Relaxed structures from a DFT study of an O vacancy near the interface of amorphous HfO2 on amorphous SiO2

They can include metastable forms and reference structures, such as a clean host or a free molecule. Learned potentials proposed many of the starting structures, and made any amorphous part.

A reaction's end (H2Hf40O149Si35, charge +2), relaxed in HSE06:
226
Lattice="11 0 0 0 11 0 0 0 24.3671" pbc="T T T"
O 6.939 3.679 0.085
Hf 8.007 7.351 0.133
Si 7.934 2.39 0.171
Hf 3.252 10.765 0.182
O 1.144 3.249 0.542
O 0.741 8.697 0.465
Hf 4.327 7.636 0.849
O 6.995 1.259 0.936
O 9.264 2.822 1.039
Hf 10.587 4.636 1.102
O 1.567 0.26 1.236
O 6.24 8.044 1.248
Hf 10.771 10.327 1.24
O 8.724 5.816 1.444
O 9.016 8.714 1.392
Hf 7.249 10.079 1.475
O 3.949 0.893 1.827
O 3.351 9.262 1.846
O 9.036 0.155 1.947
Hf 2.194 2.094 2.024
O 0.675 5.877 2.251
O 3.485 6.724 2.446
O 4.219 3.399 2.482
Hf 5.659 1.961 2.617
O 0.225 9.138 2.923
O 5.802 10.791 2.886
O 0.2 1.506 2.954
O 7.382 3.024 2.951
Hf 9.257 1.896 3.058
Hf 1.663 7.651 3.144
O 9.844 4.133 3.193
Hf 7.928 4.967 3.156
O 7.585 9.223 3.33
O 1.605 3.501 3.385
Hf 9.368 8.343 3.41
Hf 3.706 10.459 3.449
Hf 4.056 5.099 3.611
O 6.024 5.547 3.585
O 2.557 1.016 3.886
Hf 0.441 5 4.262
O 8.372 6.707 4.278
O 8.216 0.635 4.359
O 10.968 7.124 4.362
O 2.771 8.753 4.432
O 5.445 1.665 4.586
O 2.246 5.987 4.562
Hf 6.651 10.209 4.817
Hf 1.134 1.995 4.936
O 10.017 2.345 5.17
O 4.652 10.214 5.191
O 3.953 3.91 5.292
O 9.387 9.117 5.329
O 7.665 4.464 5.398
O 6.166 8.252 5.397
O 4.555 6.314 5.541
Hf 6.624 6.314 5.587
O 0.328 0.208 5.746
O 1.321 3.871 5.805
O 10.232 5.297 5.947
Hf 4.136 8.374 6.039
Hf 9.246 0.377 6.07
Hf 9.91 7.307 6.169
Hf 4.543 2.217 6.252
Hf 9.098 3.67 6.504
Hf 2.801 5.175 6.511
O 2.518 1.652 6.558
O 7.348 10.697 6.667
O 8.129 6.812 7.029
O 0.49 8.07 7.142
O 8.477 1.868 7.207
O 2.775 9.715 7.338
Hf 0.814 10.112 7.297
O 3.204 7.031 7.405
O 4.966 0.618 7.518
O 6.013 2.92 7.518
O 5.124 8.788 7.813
O 3.511 3.732 7.916
O 9.831 10.422 7.85
O 1.305 5.521 8.002
O 0.126 3.052 8.1
O 5.947 5.817 8.092
Hf 6.868 0.995 8.201
Hf 1.93 2.291 8.359
O 8.986 4.377 8.396
Hf 1.735 7.442 8.74
O 0.976 0.518 8.758
Hf 4.071 10.314 8.828
Hf 7.925 6.075 8.924
Hf 5.269 4.066 9.093
Hf 10.916 4.664 9.249
O 9.91 6.553 9.278
Hf 5.04 7.437 9.258
O 3.384 1.285 9.45
O 6.173 10.448 9.516
O 3.282 8.476 9.63
O 0.491 8.995 9.594
O 7.053 7.688 9.747
O 8.508 1.162 9.786
Hf 10.207 10.904 9.819
O 3.996 5.819 9.873
O 6.066 2.19 9.959
O 7.053 4.569 10.125
O 1.513 3.612 10.363
O 1.214 6.275 10.442
Hf 7.992 2.876 10.783
O 9.156 9.393 10.784
O 4.16 3.63 10.875
Hf 10.474 7.726 10.884
Hf 7.12 9.405 10.947
O 9.924 3.571 10.963
Hf 4.403 1.655 11.072
O 5.226 8.357 11.244
O 3.974 10.595 11.206
Hf 2.824 5.14 11.274
O 10.923 0.873 11.391
O 8.959 6.696 11.796
Hf 0.539 2.633 11.868
O 6.863 0.034 12.1
Si 4.23 9.294 12.134
O 2.613 1.988 12.316
O 0.473 7.626 12.534
O 7.225 2.507 12.564
O 2.946 8.666 12.896
O 3.475 5.784 13.021
O 7.305 8.27 12.961
Si 6.586 1.158 13.202
O 4.874 1.388 13.226
Si 8.423 7.072 13.249
O 0.771 3.861 13.41
O 5.162 9.664 13.452
H 10.18 1.28 13.622
Si 3.218 1.362 13.684
H 9.978 1.928 13.947
O 2.494 10.955 13.919
O 7.727 5.854 14.041
Si 0.132 7.559 14.092
Si 6.161 8.598 14.132
O 9.526 7.777 14.207
O 5.394 7.208 14.317
Si 2.419 9.372 14.28
Si 4.319 5.976 14.394
O 7.167 0.837 14.644
O 9.555 4.17 14.704
O 5.02 4.54 14.695
O 0.468 6.115 14.741
O 0.974 8.8 14.715
Si 0.15 4.527 14.756
O 2.975 2.265 14.963
Si 8.269 4.957 15.288
O 7.02 9.298 15.31
O 3.357 9.169 15.574
O 3.527 6.336 15.772
Si 7.564 10.772 15.798
O 7.159 3.964 15.917
O 0.674 3.903 16.136
Si 5.553 3.92 16.108
O 9.13 10.951 16.181
O 5.045 2.41 16.416
O 8.765 5.956 16.446
Si 3.492 1.974 16.488
O 3.256 0.438 16.818
O 0.287 1.358 16.861
Si 3.361 9.863 17.034
O 6.767 0.144 17.128
Si 4.242 6.24 17.24
Si 0.925 2.811 17.296
O 4.873 4.745 17.327
Si 9.951 0.612 17.438
O 5.577 7.14 17.427
O 2.531 2.774 17.488
O 4.754 9.594 17.741
Si 8.939 5.816 18.041
O 2.281 9.196 18.019
O 9.123 1.754 18.247
Si 6.112 10.225 18.263
O 3.176 6.691 18.354
O 8.905 4.279 18.468
O 10.275 6.587 18.47
O 10.258 10.482 18.549
O 7.024 8.95 18.64
O 0.266 3.208 18.712
Si 6.478 7.428 18.746
O 7.725 6.465 18.823
Si 9.694 3.036 19.073
Si 2.564 8.008 19.099
O 5.862 0.154 19.535
O 1.198 7.632 19.784
Si 10.662 7.245 19.889
O 5.704 7.122 20.117
Si 9.812 10.183 20.085
O 3.545 8.51 20.3
O 9.826 8.583 20.257
O 8.344 10.762 20.425
Si 6.926 0.477 20.692
O 9.509 2.916 20.674
O 7.071 2.07 20.786
O 10.435 6.149 21.065
O 10.853 10.92 21.09
Si 4.582 7.6 21.155
Si 8.201 2.861 21.619
O 3.777 6.324 21.726
O 7.66 4.327 22.004
O 6.267 10.948 22.056
O 5.349 8.463 22.316
O 0.94 1.872 22.547
Si 0.378 0.337 22.551
Si 10.623 6.57 22.619
O 0.979 7.51 22.554
O 5.09 4.264 22.681
O 2.502 4.128 22.773
Si 3.763 5.174 22.878
O 1.676 10.289 22.887
O 8.432 2.058 23.025
Si 6.087 9.712 23.036
O 9.368 7.413 23.123
Si 6.575 4.638 23.173
Si 1.902 2.801 23.476
Si 1.55 8.682 23.462
O 6.689 6.156 23.63
O 10.767 5.336 23.662
O 10.388 0.022 23.757
O 3.135 8.644 23.809
O 7.472 9.339 23.789
O 3.03 1.799 24.081
O 3.835 5.953 24.283
O 5.214 10.229 24.319
